Relaxed surfaces of B6LiNa5O12 (C2)

Miller indices refer to the conventional cell with roughly a = 6.4 Å, b = 6.4 Å, c = 10.2 Å, beta = 108.5°. A slab's termination, or an adsorbate's site, needn't be the most stable one. Unless it was free, the lattice is the bulk crystal's, which may come from another functional.

A (001) slab (12 B, 2 Li, 10 Na and 24 O atoms), relaxed in r2SCAN with the first 24 atoms held:
48
Lattice="4.5323 0 0 -0.0473 4.532 0 0 0 33.2607" pbc="T T F"
O 3.092 0.265 12.121
B 4.504 0.011 12.512
Na 2.261 2.297 12.575
O 0.216 3.167 12.988
O 0.263 0.904 13.675
B -0.012 2.28 14.164
Na 2.202 4.517 14.164
O 3.141 2.541 14.653
O 0.872 2.518 15.34
Na 0.028 0.021 15.753
B 2.252 2.24 15.816
O 2.52 0.831 16.207
O 2.449 3.086 17.054
Na 4.497 2.28 17.398
B 2.216 4.526 17.415
O 0.872 0.288 17.817
O 3.141 0.33 18.562
B 0.017 0.021 18.986
Li 2.172 2.199 18.986
O 0.294 3.148 19.41
O 0.275 0.879 20.155
B 4.499 2.266 20.557
Na 2.229 4.525 20.574
O 3.056 2.484 20.918
Na 2.282 0.116 7.437
O 0.074 0.755 7.575
B 4.432 1.923 8.161
O 3.18 2.602 8.224
O 0.876 2.598 8.915
Li 4.233 4.225 9.189
B 2.266 2.276 9.363
O 2.565 0.871 9.74
O 2.521 3.134 10.523
B 2.198 4.531 10.909
Na -0.006 2.231 10.964
O 0.818 0.211 11.281
O 0.8 2.524 21.779
B 2.211 2.27 22.166
Na 4.462 4.515 22.159
O 2.491 0.884 22.606
O 2.53 3.155 23.334
B 2.223 4.531 23.77
Na 4.446 2.114 23.86
O 0.866 0.202 24.209
O 3.162 0.314 24.936
B 4.392 4.231 25.111
Na 2.329 2.531 25.92
O 0.07 3.194 25.898

A (001) slab (24 B, 4 Li, 20 Na and 48 O atoms), relaxed in r2SCAN:
96
Lattice="6.4429 0 0 0 6.376 0 0 0 34.1082" pbc="T T F"
O 2.589 0.32 6.548
B 1.887 1.34 6.78
O 1.238 2.389 7.028
Na 1.913 4.616 7.333
Na 4.473 6.079 7.507
O 0.097 5.649 8.111
Na 6.117 3.161 8.476
O 3.983 4 8.495
B 6.345 6.248 9.267
O 5.324 0.855 9.417
B 3.217 3.462 9.429
O 1.877 3.885 9.647
O 3.644 2.47 10.35
Na 1.6 1.605 10.491
O 0.56 5.872 10.468
B 4.872 1.619 10.643
Na 4.941 4.815 10.676
B 1.599 4.796 10.794
O 5.999 2.491 10.985
O 2.872 5.406 11.176
O 4.525 0.714 11.743
O 1.103 4.034 11.95
B 6.392 3.169 12.24
B 3.287 6.356 12.224
Li 0.06 0.245 12.342
Li 3.185 3.359 12.264
O 2.11 0.818 12.575
O 5.146 3.883 12.736
O 0.355 2.226 13.31
O 3.721 5.688 13.469
B 1.632 1.607 13.746
Na 4.7 1.607 13.793
B 4.831 4.805 13.857
Na 1.693 4.885 13.885
O 2.711 2.577 14.132
O 6.067 5.562 14.233
O 1.284 0.78 14.932
O 4.355 4.068 15.081
Na 6.42 3.17 15.336
B 0.074 0.03 15.395
B 3.193 3.217 15.422
Na 3.284 6.353 15.575
O 5.374 0.865 15.809
O 2.002 3.948 15.956
O 3.615 2.281 16.499
O 0.51 5.679 16.63
Na 1.511 1.622 17.004
B 4.849 1.602 17
B 1.597 4.79 17.108
Na 4.936 4.81 17.104
O 5.937 2.491 17.478
O 2.832 5.469 17.609
O 4.444 0.76 18.152
O 1.073 4.053 18.299
Na 3.163 3.165 18.534
B 3.254 0.029 18.687
B 6.373 3.218 18.714
Na 0.027 6.358 18.772
O 2.091 0.88 19.028
O 5.162 3.968 19.176
O 0.38 2.374 19.875
O 3.736 5.765 19.977
Na 4.754 1.697 20.223
B 1.616 1.617 20.252
Na 1.747 4.795 20.316
B 4.814 4.795 20.362
O 2.726 2.5 20.639
O 6.092 5.415 20.799
O 1.3 0.695 21.372
O 4.337 4.006 21.534
Li 3.261 0.171 21.844
Li 6.387 3.433 21.766
B 3.159 3.168 21.884
B 0.054 6.357 21.868
O 5.344 0.846 22.158
O 1.922 3.902 22.366
O 3.575 2.218 22.932
O 0.448 5.679 23.123
B 4.848 1.608 23.314
Na 1.506 1.627 23.432
B 1.575 4.807 23.465
O 5.886 2.684 23.64
Na 4.847 4.793 23.617
O 2.803 5.658 23.758
O 4.57 0.697 24.461
B 3.23 0.274 24.679
O 1.122 4.043 24.691
B 0.102 3.06 24.841
O 2.464 0.812 25.613
Na 0.33 6.349 25.632
O 6.35 2.461 25.997
Na 1.974 2.891 26.601
Na 4.534 1.428 26.775
O 5.209 5.577 27.08
B 4.559 4.528 27.328
O 3.858 3.508 27.56
